Relaxed crystal structures

TlIn2Se4 (Fd-3m), relaxed in r2SCAN:
{"group": "Fd-3m", "origin": 2, "cell": {"a": 11.754}, "sites": [["Tl", "8a", 0.125, 0.125, 0.125], ["In", "16d", 0.5, 0.5, 0.5], ["Se", "32e", 0.2638, 0.2638, 0.2638]]}
